Relaxed surfaces of Sb2Se2S (Pnma)

Miller indices refer to the conventional cell with roughly a = 11.6 Å, b = 3.9 Å, c = 11.5 Å. A slab's termination, or an adsorbate's site, needn't be the most stable one. Unless it was free, the lattice is the bulk crystal's, which may come from another functional.

A (100) slab with CO added as an adsorbate (COS8Sb16Se16), relaxed in r2SCAN+rVV10 with the first 20 atoms held:
42
Lattice="7.8839 0 0 0 11.4643 0 0 0 25.3104" pbc="T T F"
Se 2.956 9.396 5.889
Se 6.898 9.396 5.889
Se 0.985 6.352 6.676
Se 4.927 6.352 6.676
Sb 0.985 11.102 6.766
Sb 4.927 11.102 6.766
Sb 2.956 7.584 7.931
Sb 6.898 7.584 7.931
S 2.956 1.463 7.966
S 6.898 1.463 7.966
Sb 0.985 3.653 8.787
Sb 4.927 3.653 8.787
S 0.985 10.111 8.985
S 4.927 10.111 8.985
Se 2.956 5.118 9.871
Se 6.898 5.118 9.871
Sb 2.956 0.347 10.149
Sb 6.898 0.347 10.149
Se 0.985 2.193 10.974
Se 4.927 2.193 10.974
Se 2.962 7.932 11.844
Se 6.906 7.929 11.835
Sb 0.991 6.078 12.651
Sb 4.932 6.081 12.664
Se 0.992 10.861 12.951
Se 4.932 10.859 12.95
S 2.965 4.388 13.833
S 6.906 4.385 13.828
Sb 2.96 9.394 14.031
Sb 6.9 9.38 14.025
S 0.99 7.194 14.833
S 4.945 7.202 14.847
Sb 0.993 1.856 14.9
Sb 4.932 1.858 14.898
Sb 6.902 5.393 16.04
Sb 2.961 5.379 16.051
Se 2.964 0.624 16.158
Se 6.904 0.632 16.16
Se 0.993 3.68 16.93
Se 4.934 3.68 16.929
C 7.717 8.803 17.47
O 0.862 9.108 17.819

A (100) slab with CO added as an adsorbate (COS8Sb16Se16), relaxed in HSE06+D4 with the first 20 atoms held:
42
Lattice="7.8839 0 0 0 11.4643 0 0 0 25.3104" pbc="T T F"
Se 2.956 9.396 5.889
Se 6.898 9.396 5.889
Se 0.985 6.352 6.676
Se 4.927 6.352 6.676
Sb 0.985 11.102 6.766
Sb 4.927 11.102 6.766
Sb 2.956 7.584 7.931
Sb 6.898 7.584 7.931
S 2.956 1.463 7.966
S 6.898 1.463 7.966
Sb 0.985 3.653 8.787
Sb 4.927 3.653 8.787
S 0.985 10.111 8.985
S 4.927 10.111 8.985
Se 2.956 5.118 9.871
Se 6.898 5.118 9.871
Sb 2.956 0.347 10.149
Sb 6.898 0.347 10.149
Se 0.985 2.193 10.974
Se 4.927 2.193 10.974
Se 2.959 7.943 11.708
Se 6.903 7.941 11.696
Sb 0.987 6.11 12.482
Sb 4.929 6.113 12.491
Se 0.988 10.831 12.801
Se 4.928 10.83 12.799
S 2.96 4.416 13.619
S 6.902 4.414 13.616
Sb 2.956 9.4 13.877
Sb 6.896 9.384 13.87
Sb 0.989 1.927 14.637
Sb 4.928 1.929 14.635
S 0.984 7.2 14.661
S 4.942 7.206 14.671
Sb 2.957 5.386 15.826
Sb 6.897 5.409 15.812
Se 2.96 0.692 15.869
Se 6.9 0.702 15.871
Se 0.989 3.694 16.668
Se 4.93 3.695 16.667
C 7.739 8.818 17.332
O 0.839 9.171 17.742
